Relaxed surfaces of CuMoO4 (P-1)

Miller indices refer to the conventional cell with roughly a = 4.7 Å, b = 4.9 Å, c = 5.9 Å, alpha = 89.0°, beta = 81.0°, gamma = 87.5°. A slab's termination, or an adsorbate's site, needn't be the most stable one. Unless it was free, the lattice is the bulk crystal's, which may come from another functional.

A (001) slab with OH added as an adsorbate (8 Cu, 1 H, 8 Mo and 33 O atoms, net moment 1 μB), relaxed in r2SCAN with the first 24 atoms held:
50
Lattice="6.6085 0 0 -0.1687 6.9658 0 0 0 25.1206" pbc="T T F"
O 2.502 1.627 5.251
O 5.722 5.109 5.251
O 6.324 2.521 6.195
O 2.935 6.004 6.194
Mo 2.792 0.727 6.641
Mo 6.011 4.21 6.641
O 4.208 1.437 7.49
O 0.819 4.921 7.491
Cu 6.071 1.209 7.554
Cu 2.682 4.692 7.554
O 1.311 0.815 7.763
O 4.531 4.298 7.763
O 5.895 0.001 9.109
O 2.506 3.483 9.108
O 6.337 2.903 9.223
O 2.948 6.386 9.223
Cu 4.405 3.075 9.308
Cu 1.017 6.558 9.308
Mo 1.114 3.158 10.286
Mo 4.334 6.641 10.286
O 4.258 1.673 10.611
O 0.87 5.156 10.611
O 1.579 1.531 10.783
O 4.799 5.013 10.782
O 6.193 0.021 11.836
O 2.796 3.494 11.836
O 0.128 3.35 12.01
O 3.351 6.856 12.017
Mo -0.12 5.355 12.322
Mo 3.274 1.88 12.353
Cu -0.021 1.927 13.345
Cu 3.178 5.452 13.295
O 4.659 2.189 13.426
O 1.252 5.619 13.402
O 1.883 1.52 13.511
O 5.064 5.026 13.451
O 3.035 4.149 14.753
O 6.462 0.693 14.942
O 0.192 3.493 14.954
Cu 4.92 3.822 15.008
Cu 1.686 0.324 15.124
O 3.529 0.144 15.187
Mo 1.564 4.224 15.878
Mo 4.977 0.706 16.096
O 5.185 5.276 16.209
O 4.71 2.46 16.3
O 1.336 5.891 16.423
H 4.922 5.009 17.1
O 1.868 3.252 17.219
O 5.105 0.238 17.718

A (001) slab with OH added as an adsorbate (8 Cu, 1 H, 8 Mo and 33 O atoms, net moment 1 μB), relaxed in r2SCAN with the first 24 atoms held:
50
Lattice="6.6085 0 0 -0.1687 6.9658 0 0 0 25.1206" pbc="T T F"
O 2.502 1.627 5.251
O 5.722 5.109 5.251
O 6.324 2.521 6.195
O 2.935 6.004 6.194
Mo 2.792 0.727 6.641
Mo 6.011 4.21 6.641
O 4.208 1.437 7.49
O 0.819 4.921 7.491
Cu 6.071 1.209 7.554
Cu 2.682 4.692 7.554
O 1.311 0.815 7.763
O 4.531 4.298 7.763
O 5.895 0.001 9.109
O 2.506 3.483 9.108
O 6.337 2.903 9.223
O 2.948 6.386 9.223
Cu 4.405 3.075 9.308
Cu 1.017 6.558 9.308
Mo 1.114 3.158 10.286
Mo 4.334 6.641 10.286
O 4.258 1.673 10.611
O 0.87 5.156 10.611
O 1.579 1.531 10.783
O 4.799 5.013 10.782
O 6.224 0.009 11.865
O 2.787 3.511 11.855
O 0.114 3.346 11.999
O 3.324 6.828 12.008
Mo 3.248 1.86 12.323
Mo 6.475 5.332 12.356
Cu 6.53 1.98 13.315
O 4.632 2.151 13.335
Cu 3.187 5.316 13.302
O 5.062 4.987 13.401
O 1.816 1.585 13.509
O 1.26 5.488 13.496
O 3.522 0.059 14.897
O 6.419 0.807 14.889
Cu 1.659 0.364 14.984
O 3.13 4.214 15.132
O 0.124 3.58 15.635
Cu 4.898 3.908 15.72
Mo 4.927 0.412 15.93
O 4.534 2.221 16.144
O 5.22 5.628 16.13
Mo 1.623 4.415 16.225
O 1.349 6.144 16.475
O 2.02 3.758 17.722
O 4.721 0.374 17.823
H 4.534 1.243 18.198

A (001) slab with OH added as an adsorbate (8 Cu, 1 H, 8 Mo and 33 O atoms, net moment 1 μB), relaxed in r2SCAN with the first 24 atoms held:
50
Lattice="6.6085 0 0 -0.1687 6.9658 0 0 0 25.1206" pbc="T T F"
O 2.502 1.627 5.251
O 5.722 5.109 5.251
O 6.324 2.521 6.195
O 2.935 6.004 6.194
Mo 2.792 0.727 6.641
Mo 6.011 4.21 6.641
O 4.208 1.437 7.49
O 0.819 4.921 7.491
Cu 6.071 1.209 7.554
Cu 2.682 4.692 7.554
O 1.311 0.815 7.763
O 4.531 4.298 7.763
O 5.895 0.001 9.109
O 2.506 3.483 9.108
O 6.337 2.903 9.223
O 2.948 6.386 9.223
Cu 4.405 3.075 9.308
Cu 1.017 6.558 9.308
Mo 1.114 3.158 10.286
Mo 4.334 6.641 10.286
O 4.258 1.673 10.611
O 0.87 5.156 10.611
O 1.579 1.531 10.783
O 4.799 5.013 10.782
O 6.182 0.022 11.849
O 2.803 3.486 11.814
O 0.127 3.362 12.015
O 3.331 6.842 12.001
Mo 3.271 1.868 12.331
Mo -0.106 5.36 12.335
Cu -0.016 1.938 13.278
Cu 3.174 5.414 13.314
O 4.678 2.104 13.382
O 1.245 5.634 13.402
O 1.862 1.523 13.489
O 5.122 5.05 13.566
O 3.124 4.159 14.667
O 6.467 0.809 14.901
Cu 4.837 3.928 15.029
O 3.599 0.123 15.085
Cu 1.726 0.362 15.055
O 0.052 3.814 15.436
Mo 4.94 0.931 15.926
O 4.516 2.622 16.307
O 1.383 6.198 16.546
Mo 0.813 4.56 16.897
O 5.212 0.099 17.384
O 2.032 3.562 17.487
O 6.154 4.691 18.238
H 5.58 5.484 18.188

A (001) slab with OH added as an adsorbate (8 Cu, 1 H, 8 Mo and 33 O atoms, net moment 0.2 μB), relaxed in r2SCAN with the first 24 atoms held:
50
Lattice="6.6085 0 0 -0.1687 6.9658 0 0 0 25.1206" pbc="T T F"
O 2.502 1.627 5.251
O 5.722 5.109 5.251
O 6.324 2.521 6.195
O 2.935 6.004 6.194
Mo 2.792 0.727 6.641
Mo 6.011 4.21 6.641
O 4.208 1.437 7.49
O 0.819 4.921 7.491
Cu 6.071 1.209 7.554
Cu 2.682 4.692 7.554
O 1.311 0.815 7.763
O 4.531 4.298 7.763
O 5.895 0.001 9.109
O 2.506 3.483 9.108
O 6.337 2.903 9.223
O 2.948 6.386 9.223
Cu 4.405 3.075 9.308
Cu 1.017 6.558 9.308
Mo 1.114 3.158 10.286
Mo 4.334 6.641 10.286
O 4.258 1.673 10.611
O 0.87 5.156 10.611
O 1.579 1.531 10.783
O 4.799 5.013 10.782
O 6.174 0.009 11.874
O 2.798 3.494 11.87
O 0.102 3.333 11.994
O 3.315 6.83 11.986
Mo 3.244 1.833 12.327
Mo 6.451 5.315 12.332
Cu 6.542 1.836 13.209
Cu 3.151 5.299 13.187
O 4.618 2.075 13.431
O 1.22 5.543 13.428
O 1.844 1.497 13.497
O 5.068 4.944 13.5
O 6.439 0.675 14.887
O 2.966 4.081 14.908
Cu 1.693 0.252 14.996
Cu 4.897 3.694 15.008
O 3.392 6.956 15.097
O 0.184 3.585 15.345
Mo 4.953 0.689 15.961
Mo 1.623 4.255 16.075
O 1.291 5.928 16.443
O 4.587 2.384 16.471
O 5.074 6.701 17.322
H 3.681 3.235 17.434
O 1.752 3.101 17.587
O 2.976 3.876 17.788

A (001) slab (8 Cu, 8 Mo and 32 O atoms), relaxed in r2SCAN with the first 24 atoms held:
48
Lattice="6.6085 0 0 -0.1687 6.9658 0 0 0 25.1206" pbc="T T F"
O 2.502 1.627 5.251
O 5.722 5.109 5.251
O 6.324 2.521 6.195
O 2.935 6.004 6.194
Mo 2.792 0.727 6.641
Mo 6.011 4.21 6.641
O 4.208 1.437 7.49
O 0.819 4.921 7.491
Cu 6.071 1.209 7.554
Cu 2.682 4.692 7.554
O 1.311 0.815 7.763
O 4.531 4.298 7.763
O 5.895 0.001 9.109
O 2.506 3.483 9.108
O 6.337 2.903 9.223
O 2.948 6.386 9.223
Cu 4.405 3.075 9.308
Cu 1.017 6.558 9.308
Mo 1.114 3.158 10.286
Mo 4.334 6.641 10.286
O 4.258 1.673 10.611
O 0.87 5.156 10.611
O 1.579 1.531 10.783
O 4.799 5.013 10.782
O 6.191 0.018 11.837
O 2.803 3.501 11.84
O 0.122 3.358 12.009
O 3.343 6.84 12.009
Mo 3.267 1.873 12.335
Mo -0.122 5.356 12.334
Cu -0.023 1.958 13.316
Cu 3.195 5.434 13.308
O 4.653 2.126 13.398
O 1.265 5.61 13.397
O 1.876 1.546 13.513
O 5.094 5.031 13.511
O 6.459 0.732 14.86
O 3.07 4.215 14.858
O 3.561 0.111 15.137
Cu 1.699 0.337 15.069
O 0.174 3.592 15.122
Cu 4.92 3.822 15.064
Mo 4.98 0.822 15.983
Mo 1.589 4.301 15.977
O 4.67 2.512 16.426
O 1.274 5.988 16.427
O 1.876 3.397 17.366
O 5.102 6.892 17.375

A (001) slab (8 Cu, 8 Mo and 32 O atoms), relaxed in HSE06+D4 with the first 24 atoms held:
48
Lattice="6.6085 0 0 -0.1687 6.9658 0 0 0 25.1206" pbc="T T F"
O 2.502 1.627 5.251
O 5.722 5.109 5.251
O 6.324 2.521 6.195
O 2.935 6.004 6.194
Mo 2.792 0.727 6.641
Mo 6.011 4.21 6.641
O 4.208 1.437 7.49
O 0.819 4.921 7.491
Cu 6.071 1.209 7.554
Cu 2.682 4.692 7.554
O 1.311 0.815 7.763
O 4.531 4.298 7.763
O 5.895 0.001 9.109
O 2.506 3.483 9.108
O 6.337 2.903 9.223
O 2.948 6.386 9.223
Cu 4.405 3.075 9.308
Cu 1.017 6.558 9.308
Mo 1.114 3.158 10.286
Mo 4.334 6.641 10.286
O 4.258 1.673 10.611
O 0.87 5.156 10.611
O 1.579 1.531 10.783
O 4.799 5.013 10.782
O 2.801 3.48 11.82
O 6.021 6.963 11.82
O 0.136 3.364 11.983
O 3.356 6.846 11.983
Mo 3.274 1.871 12.306
Mo -0.114 5.354 12.306
Cu -0.003 1.941 13.274
O 4.656 2.12 13.333
Cu 3.217 5.424 13.274
O 1.267 5.603 13.334
O 1.902 1.536 13.474
O 5.122 5.019 13.474
O 6.459 0.716 14.831
O 3.07 4.199 14.831
Cu 1.708 0.337 15.036
Cu 4.928 3.82 15.036
O 3.58 0.092 15.106
O 0.191 3.576 15.105
Mo 4.995 0.767 15.953
Mo 1.606 4.25 15.953
O 4.69 2.443 16.371
O 1.301 5.926 16.371
O 1.893 3.348 17.325
O 5.113 6.831 17.326

A (001) slab with OH added as an adsorbate (8 Cu, 1 H, 8 Mo and 33 O atoms, net moment 1 μB), relaxed in HSE06+D4 with the first 24 atoms held:
50
Lattice="6.6085 0 0 -0.1687 6.9658 0 0 0 25.1206" pbc="T T F"
O 2.502 1.627 5.251
O 5.722 5.109 5.251
O 6.324 2.521 6.195
O 2.935 6.004 6.194
Mo 2.792 0.727 6.641
Mo 6.011 4.21 6.641
O 4.208 1.437 7.49
O 0.819 4.921 7.491
Cu 6.071 1.209 7.554
Cu 2.682 4.692 7.554
O 1.311 0.815 7.763
O 4.531 4.298 7.763
O 5.895 0.001 9.109
O 2.506 3.483 9.108
O 6.337 2.903 9.223
O 2.948 6.386 9.223
Cu 4.405 3.075 9.308
Cu 1.017 6.558 9.308
Mo 1.114 3.158 10.286
Mo 4.334 6.641 10.286
O 4.258 1.673 10.611
O 0.87 5.156 10.611
O 1.579 1.531 10.783
O 4.799 5.013 10.782
O 2.799 3.475 11.82
O 6.021 6.965 11.821
O 0.141 3.355 11.981
O 3.362 6.857 11.986
Mo 3.277 1.874 12.32
Mo -0.108 5.352 12.293
Cu 3.205 5.435 13.249
Cu -0.003 1.904 13.3
O 1.259 5.614 13.336
O 4.659 2.152 13.36
O 5.099 5.011 13.423
O 1.909 1.508 13.473
O 3.054 4.136 14.726
O 6.464 0.687 14.918
O 0.212 3.489 14.941
Cu 4.938 3.828 14.968
Cu 1.695 0.329 15.111
O 3.543 0.154 15.197
Mo 1.598 4.158 15.855
Mo 4.993 0.738 16.051
O 4.721 2.469 16.249
O 5.184 5.254 16.204
O 1.353 5.808 16.37
H 4.885 4.973 17.078
O 1.894 3.18 17.178
O 5.164 0.245 17.643
